Relaxed structures: P-6m2 WN(0001) on R-3m Sb2Te3(0001)

7 cells of WN(0001) on 3 of Sb2Te3(0001), with [41-50] along [10-10]; the film is strained by −1.5% and −1.5% in the plane and +1.2% along its normal. The learned potential PET-MAD placed the film on the substrate, for up to three pairs of terminations. DFT then relaxed up to 6 Å on each side of the interface, with the rest of the substrate held and the rest of the film rigid, and the same atoms of each slab alone.

The interface (28 N, 18 Sb, 27 Te and 28 W atoms), relaxed in r2SCAN+rVV10:
101
Lattice="0 7.4168 0 -6.4231 -3.7084 0 0 0 53.76" pbc="T T F"
Te -4.277 0 6.61
Te -6.418 3.709 6.61
Te -2.136 3.709 6.61
Sb -4.278 -2.469 8.301
Sb -6.419 1.239 8.301
Sb -2.137 1.239 8.301
Te -6.421 -1.234 10.274
Te -2.139 -1.234 10.274
Te -4.28 2.474 10.274
Sb -4.282 0 12.241
Sb 0 0 12.241
Sb -2.141 3.708 12.241
Te -4.282 -2.472 13.942
Te -2.141 1.236 13.942
Te 0 4.944 13.942
Te -2.141 -1.236 16.971
Te -4.282 2.472 16.971
Te 0 2.472 16.971
Sb -4.282 0 18.672
Sb 0 0 18.672
Sb -2.141 3.708 18.672
Te -4.282 -2.472 20.646
Te -2.141 1.236 20.646
Te 0 4.944 20.646
Sb -2.141 -1.236 22.62
Sb -4.282 2.472 22.62
Sb 0 2.472 22.62
Te -4.282 0 24.321
Te 0 0 24.321
Te -2.141 3.708 24.321
Te -4.282 -2.472 27.35
Te -2.141 1.236 27.35
Te 0 4.944 27.35
Sb -2.141 -1.236 29.051
Sb -4.282 2.472 29.051
Sb 0 2.472 29.051
Te -2.197 3.739 31.048
Te -4.228 0.034 31.06
Te -6.422 3.638 31.057
Sb -4.274 -2.437 32.95
Sb -2.103 1.213 32.95
Sb -0.039 4.927 32.971
Te -2.149 -1.23 34.567
Te -4.289 2.472 35.069
Te -0.001 2.476 35.063
W -4.907 -1.744 37.341
W -2.146 -1.228 37.257
W -3.96 0.898 37.344
W -1.212 1.423 37.343
W -5.82 2.988 37.34
W -3.079 3.554 37.34
W -0.319 4.056 37.342
N -3.663 -0.702 38.783
N -0.929 -0.174 38.785
N -5.509 1.426 38.784
N -2.757 1.952 38.785
N -0.004 2.483 38.808
N -4.59 4.072 38.783
N -1.842 4.614 38.781
W -4.89 -1.754 40.224
W -2.145 -1.227 40.213
W -3.982 0.891 40.218
W -1.231 1.415 40.223
W -5.818 3.015 40.218
W -3.063 3.544 40.216
W -0.318 4.079 40.224
N -3.676 -0.695 41.675
N -0.921 -0.167 41.676
N -5.51 1.422 41.672
N -2.76 1.952 41.671
N -0.006 2.482 41.67
N -4.593 4.07 41.671
N -1.841 4.598 41.675
W -4.899 -1.755 43.128
W -2.146 -1.226 43.128
W -3.982 0.894 43.128
W -1.229 1.423 43.128
W -5.817 3.013 43.128
W -3.064 3.542 43.128
W -0.311 4.072 43.128
N -3.677 -0.697 44.518
N -0.924 -0.168 44.518
N -5.512 1.422 44.518
N -2.759 1.952 44.518
N -0.006 2.481 44.518
N -4.594 4.071 44.518
N -1.842 4.6 44.518
W -4.905 -1.758 46.046
W -2.152 -1.229 46.046
W -3.987 0.89 46.046
W -1.234 1.42 46.046
W -5.822 3.01 46.046
W -3.069 3.539 46.046
W -0.317 4.069 46.046
N -3.683 -0.699 47.193
N -0.93 -0.169 47.193
N -5.518 1.42 47.193
N -2.765 1.95 47.193
N -0.012 2.48 47.193
N -4.6 4.069 47.193
N -1.847 4.599 47.193

The strained slab of P-6m2 WN(0001) alone (28 N and 28 W atoms), relaxed in r2SCAN+rVV10:
56
Lattice="0 7.4168 0 -6.4231 -3.7084 0 0 0 23.04" pbc="T T F"
W -4.909 -1.762 6.566
W -2.156 -1.232 6.566
W -3.992 0.887 6.566
W -1.239 1.417 6.566
W -5.827 3.006 6.566
W -3.074 3.536 6.566
W -0.321 4.066 6.566
N -3.687 -0.703 8.013
N -0.934 -0.173 8.013
N -5.522 1.416 8.013
N -2.769 1.946 8.013
N -0.017 2.476 8.013
N -4.605 4.065 8.013
N -1.852 4.595 8.013
W -4.909 -1.757 9.443
W -2.156 -1.227 9.443
W -3.991 0.892 9.443
W -1.238 1.422 9.443
W -5.826 3.011 9.443
W -3.074 3.541 9.443
W -0.321 4.07 9.443
N -3.683 -0.7 10.903
N -0.93 -0.171 10.903
N -5.518 1.419 10.903
N -2.765 1.948 10.903
N -0.012 2.478 10.903
N -4.6 4.067 10.903
N -1.847 4.597 10.903
W -4.904 -1.755 12.355
W -2.151 -1.225 12.355
W -3.987 0.894 12.355
W -1.234 1.424 12.355
W -5.822 3.013 12.355
W -3.069 3.543 12.355
W -0.316 4.073 12.355
N -3.682 -0.697 13.745
N -0.929 -0.167 13.745
N -5.517 1.422 13.745
N -2.764 1.952 13.745
N -0.012 2.482 13.745
N -4.6 4.071 13.745
N -1.847 4.601 13.745
W -4.91 -1.758 15.274
W -2.157 -1.228 15.274
W -3.992 0.891 15.274
W -1.239 1.421 15.274
W -5.827 3.01 15.274
W -3.075 3.54 15.274
W -0.322 4.07 15.274
N -3.688 -0.698 16.421
N -0.935 -0.169 16.421
N -5.523 1.421 16.421
N -2.77 1.951 16.421
N -0.017 2.48 16.421
N -4.605 4.07 16.421
N -1.853 4.599 16.421

The interface (28 N, 18 Sb, 27 Te and 28 W atoms), relaxed in r2SCAN+rVV10:
101
Lattice="0 7.4168 0 -6.4231 -3.7084 0 0 0 53.76" pbc="T T F"
Te -4.277 0 6.717
Te -6.418 3.709 6.717
Te -2.136 3.709 6.717
Sb -4.278 -2.469 8.409
Sb -6.419 1.239 8.409
Sb -2.137 1.239 8.409
Te -6.421 -1.234 10.381
Te -2.139 -1.234 10.381
Te -4.28 2.474 10.381
Sb -4.282 0 12.348
Sb 0 0 12.348
Sb -2.141 3.708 12.348
Te -4.282 -2.472 14.049
Te -2.141 1.236 14.049
Te 0 4.944 14.049
Te -2.141 -1.236 17.078
Te -4.282 2.472 17.078
Te 0 2.472 17.078
Sb -4.282 0 18.779
Sb 0 0 18.779
Sb -2.141 3.708 18.779
Te -4.282 -2.472 20.753
Te -2.141 1.236 20.753
Te 0 4.944 20.753
Sb -2.141 -1.236 22.727
Sb -4.282 2.472 22.727
Sb 0 2.472 22.727
Te -4.282 0 24.428
Te 0 0 24.428
Te -2.141 3.708 24.428
Te -4.282 -2.472 27.457
Te -2.141 1.236 27.457
Te 0 4.944 27.457
Sb -2.141 -1.236 29.158
Sb -4.282 2.472 29.158
Sb 0 2.472 29.158
Te -4.228 0.035 31.12
Te -6.42 3.643 31.121
Te -2.2 3.737 31.123
Sb -4.203 4.905 33.149
Sb -2.212 1.188 33.156
Sb -0.005 5.031 33.155
Te -2.142 -1.237 34.814
Te -4.283 2.473 34.798
Te -0.002 2.472 34.996
N -3.667 -0.707 37.239
N -0.928 -0.186 37.239
N -5.506 1.417 37.236
N -2.765 1.944 37.235
N -0.006 2.471 37.16
N -4.592 4.054 37.236
N -1.846 4.599 37.238
W -4.889 -1.771 38.417
W -2.147 -1.237 38.44
W -3.981 0.881 38.424
W -1.239 1.406 38.416
W -5.819 3.002 38.423
W -3.064 3.533 38.424
W -0.312 4.073 38.417
N -3.678 -0.709 39.912
N -0.924 -0.175 39.911
N -5.51 1.413 39.907
N -2.761 1.941 39.907
N -0.006 2.472 39.873
N -4.593 4.059 39.908
N -1.839 4.59 39.912
W -4.912 -1.768 41.32
W -2.148 -1.238 41.327
W -3.986 0.879 41.325
W -1.226 1.419 41.32
W -5.819 3.002 41.325
W -3.065 3.529 41.325
W -0.308 4.052 41.321
N -3.679 -0.716 42.769
N -0.927 -0.186 42.769
N -5.515 1.404 42.769
N -2.762 1.933 42.769
N -0.009 2.463 42.769
N -4.597 4.052 42.769
N -1.844 4.582 42.769
W -4.907 -1.778 44.23
W -3.99 0.871 44.23
W -1.237 1.401 44.23
W -5.825 2.99 44.23
W -3.072 3.52 44.23
W -0.319 4.05 44.23
W -2.155 6.169 44.23
N -3.684 -0.719 45.627
N -0.931 -0.19 45.627
N -5.519 1.4 45.627
N -2.767 1.929 45.627
N -0.014 2.459 45.627
N -4.602 4.049 45.627
N -1.849 4.578 45.627
W -4.91 -1.777 47.063
W -3.993 0.871 47.063
W -1.24 1.401 47.063
W -5.828 2.99 47.063
W -3.075 3.52 47.063
W -0.322 4.05 47.063
W -2.158 6.169 47.063

The strained slab of P-6m2 WN(0001) alone (28 N and 28 W atoms), relaxed in r2SCAN+rVV10:
56
Lattice="0 7.4168 0 -6.4231 -3.7084 0 0 0 23.04" pbc="T T F"
N -3.685 -0.706 6.608
N -0.932 -0.176 6.608
N -5.52 1.413 6.608
N -2.767 1.943 6.608
N -0.014 2.473 6.608
N -4.602 4.062 6.608
N -1.849 4.592 6.608
W -4.906 -1.766 7.753
W -2.154 -1.236 7.754
W -3.989 0.883 7.754
W -1.236 1.413 7.753
W -5.824 3.002 7.753
W -3.071 3.532 7.754
W -0.319 4.061 7.753
N -3.681 -0.705 9.276
N -0.928 -0.175 9.276
N -5.516 1.414 9.276
N -2.764 1.944 9.276
N -0.011 2.473 9.276
N -4.599 4.063 9.276
N -1.846 4.592 9.276
W -4.906 -1.764 10.677
W -2.153 -1.234 10.677
W -3.988 0.885 10.677
W -1.235 1.415 10.677
W -5.823 3.004 10.677
W -3.071 3.534 10.677
W -0.318 4.064 10.677
N -3.685 -0.711 12.128
N -0.933 -0.181 12.128
N -5.521 1.408 12.128
N -2.768 1.938 12.128
N -0.015 2.468 12.128
N -4.603 4.057 12.128
N -1.85 4.587 12.128
W -4.913 -1.773 13.589
W -2.16 -1.243 13.589
W -3.996 0.876 13.589
W -1.243 1.406 13.589
W -5.831 2.995 13.589
W -3.078 3.525 13.589
W -0.325 4.055 13.589
N -3.69 -0.714 14.985
N -0.937 -0.185 14.985
N -5.525 1.405 14.985
N -2.772 1.935 14.985
N -0.02 2.464 14.985
N -4.608 4.054 14.985
N -1.855 4.583 14.985
W -4.916 -1.772 16.422
W -2.163 -1.243 16.422
W -3.999 0.876 16.422
W -1.246 1.406 16.422
W -5.834 2.995 16.422
W -3.081 3.525 16.422
W -0.328 4.055 16.422
